Relaxed structures: Fm-3m Ca(110) on P63mc ZnO(11-20)

4 cells of Ca(110) on 3 of ZnO(11-20), with [001] along [1-100]; the film is strained by +0.8% and −0.7% in the plane and −0.1% along its normal. The learned potential PET-MAD placed the film on the substrate, for up to three pairs of terminations. DFT then relaxed up to 6 Å on each side of the interface, with the rest of the substrate held and the rest of the film rigid, and the same atoms of each slab alone.

The interface (Ca24O84Zn84), relaxed in r2SCAN+rVV10:
192
Lattice="0 5.5981 0 -15.6056 0 0 0 0 44.8" pbc="T T F"
O -12.363 0.98 6.522
O -7.161 0.98 6.522
O -1.959 0.98 6.522
O -14.964 4.628 6.525
O -9.762 4.628 6.525
O -4.56 4.628 6.525
Zn -10.541 0.711 6.768
Zn -5.339 0.711 6.768
Zn -0.137 0.711 6.768
Zn -13.14 4.895 6.77
Zn -7.938 4.895 6.77
Zn -2.737 4.895 6.77
O -14.975 1.843 8.144
O -9.773 1.843 8.144
O -4.571 1.843 8.144
Zn -13.005 1.911 8.093
Zn -7.803 1.911 8.093
Zn -2.601 1.911 8.093
Zn -10.404 3.692 8.091
Zn -5.202 3.692 8.091
Zn 0 3.692 8.091
O -12.373 3.761 8.143
O -7.171 3.761 8.143
O -1.97 3.761 8.143
O -12.387 0.95 9.74
O -7.186 0.95 9.74
O -1.984 0.95 9.74
O -14.988 4.651 9.741
O -9.786 4.651 9.741
O -4.584 4.651 9.741
Zn -10.413 0.916 9.774
Zn -5.211 0.916 9.774
Zn -0.009 0.916 9.774
Zn -13.013 4.683 9.775
Zn -7.811 4.683 9.775
Zn -2.61 4.683 9.775
O -14.978 1.866 11.363
Zn -13.003 1.866 11.363
O -9.776 1.866 11.363
Zn -7.801 1.866 11.363
O -4.574 1.866 11.363
Zn -2.599 1.866 11.363
Zn -15.604 3.732 11.363
O -12.377 3.732 11.363
Zn -10.402 3.732 11.363
O -7.175 3.732 11.363
Zn -5.2 3.732 11.363
O -1.974 3.732 11.363
Zn -15.604 0.933 12.979
O -12.377 0.933 12.979
Zn -10.402 0.933 12.979
O -7.175 0.933 12.979
Zn -5.2 0.933 12.979
O -1.974 0.933 12.979
O -14.978 4.665 12.979
Zn -13.003 4.665 12.979
O -9.776 4.665 12.979
Zn -7.801 4.665 12.979
O -4.574 4.665 12.979
Zn -2.599 4.665 12.979
O -14.978 1.866 14.595
Zn -13.003 1.866 14.595
O -9.776 1.866 14.595
Zn -7.801 1.866 14.595
O -4.574 1.866 14.595
Zn -2.599 1.866 14.595
Zn -15.604 3.732 14.595
O -12.377 3.732 14.595
Zn -10.402 3.732 14.595
O -7.175 3.732 14.595
Zn -5.2 3.732 14.595
O -1.974 3.732 14.595
Zn -15.604 0.933 16.211
O -12.377 0.933 16.211
Zn -10.402 0.933 16.211
O -7.175 0.933 16.211
Zn -5.2 0.933 16.211
O -1.974 0.933 16.211
O -14.978 4.665 16.211
Zn -13.003 4.665 16.211
O -9.776 4.665 16.211
Zn -7.801 4.665 16.211
O -4.574 4.665 16.211
Zn -2.599 4.665 16.211
O -14.978 1.866 17.827
Zn -13.003 1.866 17.827
O -9.776 1.866 17.827
Zn -7.801 1.866 17.827
O -4.574 1.866 17.827
Zn -2.599 1.866 17.827
Zn -15.604 3.732 17.827
O -12.377 3.732 17.827
Zn -10.402 3.732 17.827
O -7.175 3.732 17.827
Zn -5.2 3.732 17.827
O -1.974 3.732 17.827
Zn -15.604 0.933 19.443
O -12.377 0.933 19.443
Zn -10.402 0.933 19.443
O -7.175 0.933 19.443
Zn -5.2 0.933 19.443
O -1.974 0.933 19.443
O -14.978 4.665 19.443
Zn -13.003 4.665 19.443
O -9.776 4.665 19.443
Zn -7.801 4.665 19.443
O -4.574 4.665 19.443
Zn -2.599 4.665 19.443
O -14.978 1.866 21.059
Zn -13.003 1.866 21.059
O -9.776 1.866 21.059
Zn -7.801 1.866 21.059
O -4.574 1.866 21.059
Zn -2.599 1.866 21.059
Zn -15.604 3.732 21.059
O -12.377 3.732 21.059
Zn -10.402 3.732 21.059
O -7.175 3.732 21.059
Zn -5.2 3.732 21.059
O -1.974 3.732 21.059
Zn -10.435 0.946 22.642
O -7.181 0.87 22.642
Zn -7.84 4.628 22.649
O -14.975 4.704 22.641
Zn -2.632 4.676 22.617
O -12.397 0.947 22.7
Zn -5.217 0.922 22.666
O -1.989 0.933 22.695
Zn -15.602 0.955 22.666
O -4.588 4.642 22.721
Zn -12.998 4.67 22.663
O -9.818 4.671 22.727
O -7.139 3.544 24.117
O -15.007 1.945 24.233
Zn -2.631 1.891 24.238
O -1.963 3.741 24.239
Zn -7.806 1.695 24.306
O -9.784 1.916 24.26
O -12.457 3.724 24.304
Zn -15.564 3.817 24.258
Zn -10.486 3.767 24.338
Zn -13.031 1.821 24.363
O -4.615 1.791 24.378
Zn -5.185 3.703 24.356
Zn -10.416 0.883 25.715
Zn -2.366 4.932 25.657
O -7.363 0.559 25.843
Zn -5.445 0.72 25.841
Zn -7.798 4.158 25.808
O -12.344 0.789 25.909
O -15.284 4.957 25.878
Zn -15.571 1.328 26.021
Zn -13.179 4.589 25.957
O -4.355 4.571 25.995
O -2.167 1.197 26.092
O -9.835 4.6 26.095
Zn -3.365 2.657 26.822
Zn -0.137 3.53 27.291
Zn -11.068 3.455 27.371
O -4.936 1.782 27.529
Zn -13.581 2.663 27.555
Zn -6.43 3.248 27.588
O -10.025 1.811 27.714
O -2.102 3.877 27.674
Ca -8.48 0.217 27.84
Ca -3.662 5.494 28.126
Ca -11.822 0.504 28.189
Ca -14.911 0.342 28.814
O -10.405 4.603 29.126
Ca -9.066 2.952 29.637
Zn -6.332 4.704 29.65
O -3.012 1.217 29.842
Ca -1.651 2.911 29.779
Ca -5.098 2.053 29.886
Ca -13.19 3.237 30.242
O -13.166 5.504 30.275
Ca -10.958 5.486 31.237
Ca -2.921 0.191 31.769
Ca -14.461 0.186 32.115
Ca -7.069 0.105 32.195
Ca -12.622 2.931 33.922
Ca -8.721 2.931 33.922
Ca -4.819 2.931 33.922
Ca -0.918 2.931 33.922
Ca -14.58 0.126 35.853
Ca -10.678 0.126 35.853
Ca -6.777 0.126 35.853
Ca -2.876 0.126 35.853
Ca -12.635 2.925 37.735
Ca -8.733 2.925 37.735
Ca -4.832 2.925 37.735
Ca -0.93 2.925 37.735

The strained slab of Fm-3m Ca(110) alone (Ca24), relaxed in r2SCAN+rVV10:
24
Lattice="0 5.5981 0 -15.6056 0 0 0 0 23.04" pbc="T T F"
Ca -14.556 0.156 6.741
Ca -10.654 0.157 6.737
Ca -6.753 0.158 6.733
Ca -2.852 0.154 6.742
Ca -12.599 2.957 8.606
Ca -8.697 2.956 8.603
Ca -4.796 2.957 8.606
Ca -0.894 2.955 8.608
Ca -14.542 0.163 10.524
Ca -10.639 0.163 10.522
Ca -6.739 0.163 10.523
Ca -2.838 0.162 10.524
Ca -12.594 2.962 12.493
Ca -8.692 2.962 12.493
Ca -4.791 2.962 12.493
Ca -0.889 2.962 12.493
Ca -14.551 0.157 14.424
Ca -10.65 0.157 14.424
Ca -6.748 0.157 14.424
Ca -2.847 0.157 14.424
Ca -12.606 2.956 16.306
Ca -8.704 2.956 16.306
Ca -4.803 2.956 16.306
Ca -0.902 2.956 16.306
